Relaxed surfaces of TeNb2Se2O13 (C2)

Miller indices refer to the conventional cell with roughly a = 12.4 Å, b = 7.4 Å, c = 22.6 Å, beta = 100.9°. A slab's termination, or an adsorbate's site, needn't be the most stable one. Unless it was free, the lattice is the bulk crystal's, which may come from another functional.

A (001) slab (8 Nb, 52 O, 8 Se and 4 Te atoms), relaxed in r2SCAN+rVV10 with the first 52 atoms held:
72
Lattice="7.1998 0 0 -3.403 6.3449 0 0 0 39.3852" pbc="T T F"
Nb -0.218 2.056 11.612
O 1.258 0.797 11.908
O 5.758 0.806 11.864
O 3.708 4.847 11.882
O 3.607 2.165 12.955
O -0.056 2.752 13.527
O 1.357 4.989 13.477
O -1.317 5.106 13.482
Se 0.017 4.291 14.206
Se 3.542 2.177 14.513
O 2.226 1.392 15.149
O 4.886 1.367 15.176
O 3.569 3.688 15.191
O -0.131 1.628 16.722
O 2.265 5.67 16.742
O -2.2 5.566 16.761
Nb 1.662 0.914 17.043
Te 5.304 1.133 17.101
Nb 3.426 4.184 17.178
O 2.156 2.966 17.449
O 3.534 0.607 17.454
O 4.9 2.921 17.476
O 1.162 0.793 19.008
O 5.713 0.87 19.011
O 3.592 4.905 19.046
Se 0.04 4.272 19.615
Se 7.043 0.08 19.77
O -1.278 3.51 20.339
O 1.364 3.472 20.374
O 0.045 5.77 20.377
O 4.893 1.328 21.936
O 2.162 1.428 21.931
O 3.556 3.726 21.909
Nb 5.366 3.023 22.208
Te 1.789 3.236 22.285
Nb -0.085 6.268 22.342
O 0.024 2.702 22.644
O -1.36 5.064 22.625
O 1.392 5.025 22.663
O 3.473 0.646 24.236
O 4.861 2.915 24.194
O 2.193 2.979 24.21
Se 3.542 2.177 24.872
Se 7.071 0.069 25.18
O -0.147 1.58 25.908
O -2.183 5.624 25.904
O 2.347 5.623 25.858
O 3.501 2.228 26.43
O 1.287 3.482 27.522
O -1.383 3.585 27.503
O 0.003 5.856 27.477
Nb 1.81 5.151 27.773
O 0.005 0.03 7.348
Se 7.118 0.055 8.92
O 2.39 5.578 9.529
O -0.089 1.581 9.581
O -2.115 5.597 9.577
O 1.348 3.427 11.18
O -1.373 3.549 11.181
O 0.052 5.854 11.161
Nb 1.845 5.12 11.454
Te -1.718 5.364 11.528
Nb -0.262 2.072 27.931
Te -1.766 5.393 27.857
O 1.233 0.839 28.224
O 5.681 0.834 28.206
O 3.671 4.839 28.204
O 1.331 5.04 29.804
O -1.373 5.153 29.809
O -0.116 2.769 29.857
Se -0.018 4.325 30.465
O -0.081 4.39 32.037

A (001) slab (16 Nb, 104 O, 16 Se and 8 Te atoms), relaxed in r2SCAN+rVV10 with the first 80 atoms held:
144
Lattice="7.1998 0 0 -3.403 6.3449 0 0 0 61.6179" pbc="T T F"
O 1.162 0.793 19.008
O 5.713 0.87 19.011
O 3.592 4.905 19.046
Se 0.04 4.272 19.615
Se 7.043 0.08 19.77
O -1.278 3.51 20.339
O 1.364 3.472 20.374
O 0.045 5.77 20.377
O 4.893 1.328 21.936
O 2.162 1.428 21.931
O 3.556 3.726 21.909
Nb 5.366 3.023 22.208
Te 1.789 3.236 22.285
Nb -0.085 6.268 22.342
O 0.024 2.702 22.644
O -1.36 5.064 22.625
O 1.392 5.025 22.663
O 3.473 0.646 24.236
O 4.861 2.915 24.194
O 2.193 2.979 24.21
Se 3.542 2.177 24.872
Se 7.071 0.069 25.18
O -0.147 1.58 25.908
O -2.183 5.624 25.904
O 2.347 5.623 25.858
O 3.501 2.228 26.43
O 1.287 3.482 27.522
O -1.383 3.585 27.503
O 0.003 5.856 27.477
Nb 1.81 5.151 27.773
Te -1.765 5.39 27.835
Nb -0.263 2.065 27.914
O 1.214 0.825 28.199
O 5.701 0.833 28.185
O 3.668 4.866 28.18
O 3.557 2.208 29.623
O -0.118 2.777 29.841
O 1.309 5.043 29.789
O -1.373 5.144 29.783
Se -0.035 4.325 30.428
Se 3.473 2.226 31.19
O 2.149 1.421 31.777
O 4.828 1.433 31.835
O 3.471 3.75 31.829
O -0.09 4.391 31.995
O -0.202 1.672 33.419
O -2.315 5.63 33.433
O 2.2 5.745 33.438
Nb 1.589 0.956 33.704
Te 5.229 1.204 33.782
Nb 3.329 4.242 33.845
O 3.459 0.688 34.115
O 2.105 2.992 34.096
O 4.805 2.983 34.141
O -0.046 4.35 35.188
O 1.108 0.829 35.71
O 5.634 0.947 35.714
O 3.491 4.938 35.76
Se 6.967 0.131 36.438
Se -0.11 4.363 36.745
O -1.427 3.578 37.382
O 1.234 3.552 37.408
O -0.084 5.874 37.424
O 4.751 1.407 38.993
O 2.015 1.511 38.974
O 3.416 3.814 38.955
Nb 5.209 3.099 39.276
Te 1.652 3.318 39.333
Nb 3.176 0.025 39.41
O -0.118 2.792 39.686
O 1.248 5.107 39.709
O -1.497 5.152 39.682
O 4.709 2.979 41.241
O 2.061 3.055 41.243
O 3.342 0.745 41.279
Se 6.99 0.112 41.848
Se 3.391 2.266 42.003
O -0.205 1.611 42.609
O -2.289 5.658 42.607
O 2.27 5.696 42.572
O 0.012 0.018 7.302
Se 7.121 0.045 8.873
O -0.085 1.574 9.532
O -2.115 5.592 9.538
O 2.391 5.57 9.48
O 1.34 3.427 11.137
O -1.371 3.547 11.141
O 0.046 5.849 11.119
Nb 1.843 5.128 11.41
Te -1.723 5.363 11.492
Nb -0.208 2.061 11.555
O 5.748 0.793 11.81
O 3.705 4.827 11.839
O 1.267 0.803 11.871
O 3.607 2.163 12.909
O 1.368 4.99 13.434
O -1.327 5.109 13.442
O -0.057 2.741 13.485
Se 0.021 4.29 14.172
Se 3.538 2.179 14.475
O 2.213 1.382 15.116
O 4.897 1.36 15.141
O 3.566 3.7 15.16
O -0.128 1.641 16.691
O -2.207 5.557 16.744
O 2.254 5.661 16.717
Nb 1.667 0.927 17.032
Te 5.308 1.133 17.082
Nb 3.438 4.192 17.163
O 3.536 0.592 17.447
O 2.155 2.951 17.441
O 4.914 2.926 17.475
O -0.098 5.926 44.143
O 1.227 3.506 44.177
O -1.504 3.609 44.171
Nb 1.714 5.223 44.455
Te -1.865 5.425 44.535
Nb -0.326 2.12 44.586
O 1.152 0.875 44.927
O 5.585 0.893 44.873
O 3.569 4.874 44.901
O -0.183 2.816 46.502
O 1.221 5.103 46.457
O -1.471 5.17 46.477
Se -0.106 4.36 47.143
Se 3.416 2.259 47.446
O 2.087 1.458 48.132
O 4.775 1.458 48.176
O 3.396 3.776 48.184
O -0.153 4.413 48.709
O -0.246 1.709 49.747
O -2.372 5.653 49.808
O 2.148 5.759 49.779
Nb 1.559 1.003 50.063
Te 5.186 1.228 50.125
Nb 3.293 4.26 50.208
O 3.419 0.681 50.476
O 2.032 3.013 50.481
O 4.778 3.017 50.498
O 1.073 0.881 52.086
O 5.573 0.991 52.08
O 3.424 4.952 52.138
Se 6.922 0.164 52.744
O 6.855 0.232 54.316
